Relaxed structures from a DFT study of EtCpH adsorbed on Si-terminated NiSi2(111)

They can include metastable forms and reference structures, such as a clean host or a free molecule. Learned potentials proposed many of the starting structures, and made any amorphous part.

A slab (C7H10Ni36Si72), relaxed in rev-vdW-DF2 with the first 54 atoms held:
125
Lattice="11.5344 0 0 -5.7672 9.9891 0 0 0 30" pbc="T T F"
Si 0 2.22 6
Si 3.845 2.22 6
Si 7.69 2.22 6
Si -1.922 5.55 6
Si 1.922 5.55 6
Si 5.767 5.55 6
Si -3.845 8.879 6
Si 0 8.879 6
Si 3.845 8.879 6
Ni 1.922 1.11 6.785
Ni 5.767 1.11 6.785
Ni 9.612 1.11 6.785
Ni 0 4.44 6.785
Ni 3.845 4.44 6.785
Ni 7.69 4.44 6.785
Ni -1.922 7.769 6.785
Ni 1.922 7.769 6.785
Ni 5.767 7.769 6.785
Si 0 0 7.57
Si 3.845 0 7.57
Si 7.69 0 7.57
Si -1.922 3.33 7.57
Si 1.922 3.33 7.57
Si 5.767 3.33 7.57
Si -3.845 6.659 7.57
Si 0 6.659 7.57
Si 3.845 6.659 7.57
Si 1.922 1.11 9.139
Si 5.767 1.11 9.139
Si 9.612 1.11 9.139
Si 0 4.44 9.139
Si 3.845 4.44 9.139
Si 7.69 4.44 9.139
Si -1.922 7.769 9.139
Si 1.922 7.769 9.139
Si 5.767 7.769 9.139
Ni 0 0 9.924
Ni 3.845 0 9.924
Ni 7.69 0 9.924
Ni -1.922 3.33 9.924
Ni 1.922 3.33 9.924
Ni 5.767 3.33 9.924
Ni -3.845 6.659 9.924
Ni 0 6.659 9.924
Ni 3.845 6.659 9.924
Si 0 2.22 10.709
Si 3.845 2.22 10.709
Si 7.69 2.22 10.709
Si -1.922 5.55 10.709
Si 1.922 5.55 10.709
Si 5.767 5.55 10.709
Si -3.845 8.879 10.709
Si 0 8.879 10.709
Si 3.845 8.879 10.709
Si -1.881 3.299 12.27
Si 1.96 3.313 12.278
Si 5.797 3.309 12.279
Si -3.81 6.64 12.279
Si 0.04 6.636 12.279
Si 3.875 6.64 12.278
Si -5.738 9.981 12.269
Si -1.89 9.978 12.278
Si 1.956 9.97 12.271
Ni -1.878 5.503 13.042
Ni -3.826 8.877 13.046
Ni 0.047 2.203 13.084
Ni 3.878 2.199 13.069
Ni 7.728 2.193 13.057
Ni 1.959 5.528 13.068
Ni 5.803 5.531 13.052
Ni 0.044 8.864 13.056
Ni 3.879 8.866 13.056
Si -1.892 7.743 13.739
Si 7.729 4.412 13.844
Si 5.8 7.753 13.847
Si 1.97 1.09 13.893
Si 5.803 1.086 13.86
Si 9.656 1.093 13.857
Si 0.047 4.422 13.883
Si 3.884 4.416 13.862
Si 1.959 7.748 13.85
Si 7.746 2.173 15.433
Si -1.853 5.493 15.444
Si 5.818 5.516 15.429
Si 3.898 8.855 15.434
Si 0.087 2.204 15.472
Si 3.902 2.179 15.482
Si 1.983 5.523 15.477
Si 0.037 8.837 15.471
Si -3.798 8.867 15.451
Ni -1.905 7.709 15.957
Ni 7.743 4.384 16.148
Ni 1.979 7.744 16.145
Ni 2.005 1.074 16.22
Ni 5.816 1.062 16.158
Ni 9.694 1.092 16.163
Ni 0.072 4.433 16.206
Ni 3.911 4.41 16.167
Ni 5.804 7.741 16.154
Si -3.776 6.633 16.812
Si -1.857 3.317 16.891
Si 1.985 3.304 16.926
Si 5.832 3.289 16.865
Si 3.888 6.636 16.89
Si -5.696 9.952 16.895
Si 1.992 9.967 16.853
Si -0.004 6.709 16.983
Si -1.853 9.829 17.039
H 0.513 9.193 18.611
H 4.289 2.171 18.892
C -0.358 7.151 18.903
C -1.701 9.225 18.983
C -1.775 6.865 19.242
C -2.52 7.998 19.229
C -0.266 8.67 19.188
H -2.167 5.858 19.399
H -3.597 8.045 19.41
H 0.377 6.549 19.462
H 2.589 0.598 19.779
C 4.47 1.654 19.847
C 3.658 0.369 19.942
H 5.552 1.466 19.922
H 0.001 8.805 20.254
H 4.19 2.351 20.651
H -2.034 9.95 20.968

A slab (C7H10Ni36Si72), relaxed in rev-vdW-DF2 with the first 54 atoms held:
125
Lattice="11.5344 0 0 -5.7672 9.9891 0 0 0 30" pbc="T T F"
Si 0 2.22 6
Si 3.845 2.22 6
Si 7.69 2.22 6
Si -1.922 5.55 6
Si 1.922 5.55 6
Si 5.767 5.55 6
Si -3.845 8.879 6
Si 0 8.879 6
Si 3.845 8.879 6
Ni 1.922 1.11 6.785
Ni 5.767 1.11 6.785
Ni 9.612 1.11 6.785
Ni 0 4.44 6.785
Ni 3.845 4.44 6.785
Ni 7.69 4.44 6.785
Ni -1.922 7.769 6.785
Ni 1.922 7.769 6.785
Ni 5.767 7.769 6.785
Si 0 0 7.57
Si 3.845 0 7.57
Si 7.69 0 7.57
Si -1.922 3.33 7.57
Si 1.922 3.33 7.57
Si 5.767 3.33 7.57
Si -3.845 6.659 7.57
Si 0 6.659 7.57
Si 3.845 6.659 7.57
Si 1.922 1.11 9.139
Si 5.767 1.11 9.139
Si 9.612 1.11 9.139
Si 0 4.44 9.139
Si 3.845 4.44 9.139
Si 7.69 4.44 9.139
Si -1.922 7.769 9.139
Si 1.922 7.769 9.139
Si 5.767 7.769 9.139
Ni 0 0 9.924
Ni 3.845 0 9.924
Ni 7.69 0 9.924
Ni -1.922 3.33 9.924
Ni 1.922 3.33 9.924
Ni 5.767 3.33 9.924
Ni -3.845 6.659 9.924
Ni 0 6.659 9.924
Ni 3.845 6.659 9.924
Si 0 2.22 10.709
Si 3.845 2.22 10.709
Si 7.69 2.22 10.709
Si -1.922 5.55 10.709
Si 1.922 5.55 10.709
Si 5.767 5.55 10.709
Si -3.845 8.879 10.709
Si 0 8.879 10.709
Si 3.845 8.879 10.709
Si -1.891 3.312 12.271
Si 1.956 3.319 12.279
Si 5.803 3.323 12.269
Si -3.821 6.633 12.268
Si 0.034 6.641 12.279
Si 3.873 6.643 12.277
Si -5.742 9.965 12.278
Si -1.891 9.971 12.279
Si 1.955 9.969 12.279
Ni 3.897 2.22 13.045
Ni -3.82 8.834 13.045
Ni 0.026 2.204 13.055
Ni 7.725 2.206 13.056
Ni -1.893 5.526 13.054
Ni 1.959 5.532 13.069
Ni 5.791 5.536 13.083
Ni 0.033 8.86 13.058
Ni 3.878 8.856 13.068
Si 1.966 1.085 13.741
Si 5.808 1.093 13.848
Si 9.648 1.088 13.85
Si 0.036 4.419 13.848
Si -1.888 7.743 13.848
Si 3.873 4.422 13.888
Si 7.717 4.424 13.854
Si 1.958 7.748 13.868
Si 5.796 7.754 13.889
Si 3.915 2.207 15.445
Si 7.744 2.196 15.432
Si -1.874 5.515 15.43
Si -3.799 8.828 15.445
Si 0.059 8.845 15.44
Si 0.073 2.177 15.465
Si 1.972 5.515 15.482
Si 5.786 5.541 15.47
Si 3.897 8.853 15.48
Ni 2.022 1.054 15.961
Ni 9.67 1.084 16.145
Ni 0.05 4.403 16.141
Ni 5.844 1.083 16.157
Ni 3.87 4.405 16.208
Ni 7.712 4.427 16.159
Ni -1.862 7.718 16.156
Ni 1.969 7.742 16.174
Ni 5.81 7.769 16.213
Si -1.894 3.313 16.834
Si -1.884 9.968 16.828
Si 5.797 3.297 16.893
Si -3.802 6.65 16.891
Si 0.049 6.611 16.891
Si 3.89 6.634 16.928
Si 1.99 9.97 16.893
Si 0.129 0.06 16.999
Si 1.936 3.184 16.998
H -0.49 2.538 18.545
C 0.483 0.553 18.911
C 1.702 2.699 18.958
C 0.301 2.068 19.151
C 1.915 0.364 19.276
C 2.585 1.544 19.287
H 1.25 4.767 19.413
H 3.657 1.652 19.473
H 2.969 4.372 19.467
H -3.402 9.374 19.452
H 5.552 9.914 19.488
C 1.968 3.995 19.745
H -0.004 2.213 20.203
C 1.898 3.845 21.267
H 2.604 3.083 21.627
H 0.893 3.558 21.61
H 2.15 4.799 21.753

A slab (C7H10Ni36Si72), relaxed in rev-vdW-DF2 with the first 54 atoms held:
125
Lattice="11.5344 0 0 -5.7672 9.9891 0 0 0 30" pbc="T T F"
Si 0 2.22 6
Si 3.845 2.22 6
Si 7.69 2.22 6
Si -1.922 5.55 6
Si 1.922 5.55 6
Si 5.767 5.55 6
Si -3.845 8.879 6
Si 0 8.879 6
Si 3.845 8.879 6
Ni 1.922 1.11 6.785
Ni 5.767 1.11 6.785
Ni 9.612 1.11 6.785
Ni 0 4.44 6.785
Ni 3.845 4.44 6.785
Ni 7.69 4.44 6.785
Ni -1.922 7.769 6.785
Ni 1.922 7.769 6.785
Ni 5.767 7.769 6.785
Si 0 0 7.57
Si 3.845 0 7.57
Si 7.69 0 7.57
Si -1.922 3.33 7.57
Si 1.922 3.33 7.57
Si 5.767 3.33 7.57
Si -3.845 6.659 7.57
Si 0 6.659 7.57
Si 3.845 6.659 7.57
Si 1.922 1.11 9.139
Si 5.767 1.11 9.139
Si 9.612 1.11 9.139
Si 0 4.44 9.139
Si 3.845 4.44 9.139
Si 7.69 4.44 9.139
Si -1.922 7.769 9.139
Si 1.922 7.769 9.139
Si 5.767 7.769 9.139
Ni 0 0 9.924
Ni 3.845 0 9.924
Ni 7.69 0 9.924
Ni -1.922 3.33 9.924
Ni 1.922 3.33 9.924
Ni 5.767 3.33 9.924
Ni -3.845 6.659 9.924
Ni 0 6.659 9.924
Ni 3.845 6.659 9.924
Si 0 2.22 10.709
Si 3.845 2.22 10.709
Si 7.69 2.22 10.709
Si -1.922 5.55 10.709
Si 1.922 5.55 10.709
Si 5.767 5.55 10.709
Si -3.845 8.879 10.709
Si 0 8.879 10.709
Si 3.845 8.879 10.709
Si -1.891 3.312 12.278
Si 1.963 3.302 12.269
Si 5.804 3.314 12.277
Si -3.814 6.639 12.278
Si 0.034 6.64 12.279
Si 3.883 6.635 12.279
Si -5.735 9.97 12.272
Si -1.895 9.979 12.27
Si 1.953 9.977 12.279
Ni 1.965 5.504 13.046
Ni 0.017 8.876 13.045
Ni 0.04 2.197 13.054
Ni 3.891 2.205 13.08
Ni 7.724 2.202 13.067
Ni -1.886 5.532 13.057
Ni 5.803 5.528 13.067
Ni -3.814 8.864 13.057
Ni 3.886 8.863 13.058
Si 1.951 7.743 13.747
Si 9.65 1.088 13.847
Si -1.891 7.752 13.849
Si 1.966 1.093 13.852
Si 5.814 1.091 13.882
Si 0.039 4.414 13.851
Si 3.89 4.424 13.887
Si 7.727 4.42 13.864
Si 5.801 7.745 13.855
Si 0.059 2.184 15.429
Si -1.869 5.515 15.44
Si -3.793 8.85 15.433
Si 0.041 8.861 15.448
Si 3.933 2.208 15.466
Si 7.752 2.187 15.475
Si 1.988 5.496 15.451
Si 5.823 5.524 15.479
Si 3.882 8.831 15.469
Ni 1.934 7.708 15.97
Ni 9.672 1.071 16.14
Ni 2.008 1.093 16.156
Ni 5.852 1.074 16.202
Ni 0.049 4.386 16.159
Ni 3.914 4.435 16.209
Ni 7.755 4.412 16.169
Ni -1.889 7.741 16.158
Ni 5.815 7.739 16.154
Si 0.068 6.636 16.838
Si -5.69 9.971 16.831
Si -1.867 3.279 16.891
Si 1.983 3.315 16.884
Si 5.834 3.3 16.916
Si -3.806 6.636 16.892
Si -1.846 9.956 16.89
Si 3.814 6.715 17.033
Si 2.012 9.857 16.983
H 4.452 9.172 18.535
C 2.248 9.337 18.896
C 3.491 7.199 18.996
C 3.646 8.734 19.146
H 3.885 4.397 19.241
C 2.046 7.029 19.324
C 1.364 8.202 19.28
H 5.489 6.432 19.361
H 0.29 8.306 19.447
H 7.827 0.277 19.458
H 1.588 6.058 19.523
C 4.498 6.406 19.852
C 4.105 4.963 20.158
H 3.927 8.934 20.197
H 4.924 4.443 20.678
H 3.217 4.917 20.806
H 4.625 6.953 20.805

A slab (C7H10Ni36Si72), relaxed in rev-vdW-DF2 with the first 54 atoms held:
125
Lattice="11.5344 0 0 -5.7672 9.9891 0 0 0 30" pbc="T T F"
Si 0 2.22 6
Si 3.845 2.22 6
Si 7.69 2.22 6
Si -1.922 5.55 6
Si 1.922 5.55 6
Si 5.767 5.55 6
Si -3.845 8.879 6
Si 0 8.879 6
Si 3.845 8.879 6
Ni 1.922 1.11 6.785
Ni 5.767 1.11 6.785
Ni 9.612 1.11 6.785
Ni 0 4.44 6.785
Ni 3.845 4.44 6.785
Ni 7.69 4.44 6.785
Ni -1.922 7.769 6.785
Ni 1.922 7.769 6.785
Ni 5.767 7.769 6.785
Si 0 0 7.57
Si 3.845 0 7.57
Si 7.69 0 7.57
Si -1.922 3.33 7.57
Si 1.922 3.33 7.57
Si 5.767 3.33 7.57
Si -3.845 6.659 7.57
Si 0 6.659 7.57
Si 3.845 6.659 7.57
Si 1.922 1.11 9.139
Si 5.767 1.11 9.139
Si 9.612 1.11 9.139
Si 0 4.44 9.139
Si 3.845 4.44 9.139
Si 7.69 4.44 9.139
Si -1.922 7.769 9.139
Si 1.922 7.769 9.139
Si 5.767 7.769 9.139
Ni 0 0 9.924
Ni 3.845 0 9.924
Ni 7.69 0 9.924
Ni -1.922 3.33 9.924
Ni 1.922 3.33 9.924
Ni 5.767 3.33 9.924
Ni -3.845 6.659 9.924
Ni 0 6.659 9.924
Ni 3.845 6.659 9.924
Si 0 2.22 10.709
Si 3.845 2.22 10.709
Si 7.69 2.22 10.709
Si -1.922 5.55 10.709
Si 1.922 5.55 10.709
Si 5.767 5.55 10.709
Si -3.845 8.879 10.709
Si 0 8.879 10.709
Si 3.845 8.879 10.709
Si -1.887 3.322 12.268
Si 1.954 3.311 12.271
Si 5.801 3.32 12.278
Si -3.816 6.643 12.277
Si 0.024 6.632 12.269
Si 3.879 6.641 12.279
Si -5.734 9.968 12.279
Si -1.896 9.965 12.279
Si 1.954 9.971 12.279
Ni 7.742 2.22 13.045
Ni 0.026 8.834 13.044
Ni 0.035 2.206 13.054
Ni 3.872 2.205 13.055
Ni -1.898 5.535 13.083
Ni 1.953 5.525 13.056
Ni 5.804 5.532 13.068
Ni -3.811 8.856 13.069
Ni 3.878 8.86 13.058
Si 5.811 1.085 13.741
Si 1.958 1.088 13.848
Si 9.652 1.093 13.847
Si 1.958 7.742 13.848
Si 0.028 4.423 13.854
Si 3.883 4.419 13.851
Si 7.718 4.422 13.889
Si 5.804 7.749 13.868
Si -1.893 7.753 13.887
Si 0.054 2.195 15.43
Si 7.757 2.205 15.445
Si 1.972 5.513 15.432
Si 0.047 8.823 15.445
Si 3.905 8.844 15.44
Si 3.919 2.177 15.465
Si -1.905 5.537 15.47
Si 5.817 5.517 15.481
Si -3.79 8.854 15.482
Ni 5.866 1.05 15.961
Ni 1.979 1.085 16.141
Ni 3.898 4.401 16.146
Ni 9.687 1.083 16.156
Ni 0.023 4.426 16.159
Ni 7.712 4.402 16.213
Ni 1.985 7.715 16.157
Ni 5.815 7.742 16.174
Ni -1.879 7.764 16.208
Si 1.952 3.313 16.835
Si 1.961 9.964 16.827
Si -1.892 3.296 16.891
Si -3.799 6.632 16.928
Si 0.044 6.649 16.893
Si 3.896 6.61 16.893
Si -5.701 9.97 16.891
Si 3.977 0.061 16.998
Si 5.782 3.186 17
H 3.329 2.488 18.548
C 5.536 2.629 18.911
C 4.279 0.505 18.958
C 4.131 2.034 19.152
C 5.72 0.312 19.286
C 6.411 1.48 19.275
H 7.485 1.574 19.449
H -3.508 9.866 19.413
H 5.734 3.547 19.489
H -2.318 8.565 19.466
H 0.392 9.317 19.471
C -2.482 9.621 19.744
H 3.854 2.225 20.205
C -2.386 9.755 21.267
H 3.132 0.781 21.61
H -1.374 9.519 21.626
H -3.089 9.063 21.752

A slab (C7H10Ni36Si72), relaxed in rev-vdW-DF2 with the first 54 atoms held:
125
Lattice="11.5344 0 0 -5.7672 9.9891 0 0 0 30" pbc="T T F"
Si 0 2.22 6
Si 3.845 2.22 6
Si 7.69 2.22 6
Si -1.922 5.55 6
Si 1.922 5.55 6
Si 5.767 5.55 6
Si -3.845 8.879 6
Si 0 8.879 6
Si 3.845 8.879 6
Ni 1.922 1.11 6.785
Ni 5.767 1.11 6.785
Ni 9.612 1.11 6.785
Ni 0 4.44 6.785
Ni 3.845 4.44 6.785
Ni 7.69 4.44 6.785
Ni -1.922 7.769 6.785
Ni 1.922 7.769 6.785
Ni 5.767 7.769 6.785
Si 0 0 7.57
Si 3.845 0 7.57
Si 7.69 0 7.57
Si -1.922 3.33 7.57
Si 1.922 3.33 7.57
Si 5.767 3.33 7.57
Si -3.845 6.659 7.57
Si 0 6.659 7.57
Si 3.845 6.659 7.57
Si 1.922 1.11 9.139
Si 5.767 1.11 9.139
Si 9.612 1.11 9.139
Si 0 4.44 9.139
Si 3.845 4.44 9.139
Si 7.69 4.44 9.139
Si -1.922 7.769 9.139
Si 1.922 7.769 9.139
Si 5.767 7.769 9.139
Ni 0 0 9.924
Ni 3.845 0 9.924
Ni 7.69 0 9.924
Ni -1.922 3.33 9.924
Ni 1.922 3.33 9.924
Ni 5.767 3.33 9.924
Ni -3.845 6.659 9.924
Ni 0 6.659 9.924
Ni 3.845 6.659 9.924
Si 0 2.22 10.709
Si 3.845 2.22 10.709
Si 7.69 2.22 10.709
Si -1.922 5.55 10.709
Si 1.922 5.55 10.709
Si 5.767 5.55 10.709
Si -3.845 8.879 10.709
Si 0 8.879 10.709
Si 3.845 8.879 10.709
Si 0.038 0.002 12.27
Si -1.897 3.315 12.281
Si 1.939 3.295 12.27
Si 5.796 3.312 12.282
Si -3.815 6.641 12.281
Si 0.026 6.631 12.276
Si 3.883 6.638 12.277
Si -1.894 9.97 12.268
Si 1.96 9.983 12.275
Ni 1.949 5.494 13.036
Ni 0.026 8.865 13.049
Ni 3.906 8.884 13.035
Ni 0.013 2.211 13.105
Ni 3.867 2.19 13.055
Ni 7.722 2.201 13.069
Ni -1.888 5.532 13.069
Ni 5.8 5.53 13.062
Ni -3.811 8.871 13.058
Si 1.972 7.741 13.697
Si 5.797 1.094 13.842
Si 3.88 4.406 13.849
Si -1.893 7.752 13.843
Si 1.942 1.097 13.868
Si 9.632 1.089 13.909
Si 0.027 4.432 13.909
Si 7.728 4.419 13.872
Si 5.811 7.754 13.855
Si 3.886 2.168 15.437
Si 1.979 5.477 15.435
Si 5.82 5.517 15.45
Si 0.087 8.83 15.425
Si -3.782 8.863 15.441
Si 3.938 8.868 15.435
Si 0.001 2.221 15.499
Si 7.728 2.19 15.484
Si -1.877 5.529 15.482
Ni 2.074 7.687 15.895
Ni 5.809 1.06 16.135
Ni -1.857 7.755 16.137
Ni 1.935 1.1 16.175
Ni 9.607 1.065 16.242
Ni 3.909 4.37 16.156
Ni 7.733 4.414 16.175
Ni 0.038 4.466 16.243
Ni 5.854 7.742 16.167
Si 3.884 6.622 16.846
Si -1.887 3.31 16.948
Si 1.963 3.327 16.901
Si 5.816 3.27 16.894
Si -3.768 6.643 16.898
Si -5.745 9.955 16.897
Si -1.884 9.965 16.885
Si 0.174 6.801 16.963
Si 1.882 9.781 16.967
C 0.695 7.602 18.721
C 1.495 8.976 18.715
H 3.73 8.924 18.864
H -0.278 7.722 19.232
H 0.9 9.723 19.264
C 1.605 6.66 19.429
C 2.828 8.676 19.459
H 1.334 5.614 19.59
H 3.69 4.526 19.698
C 2.788 7.205 19.782
H 4.861 6.77 19.904
H 2.916 9.278 20.383
C 3.939 6.545 20.475
C 3.803 5.038 20.667
H 4.692 4.626 21.164
H 2.926 4.79 21.285
H 4.088 7.043 21.452
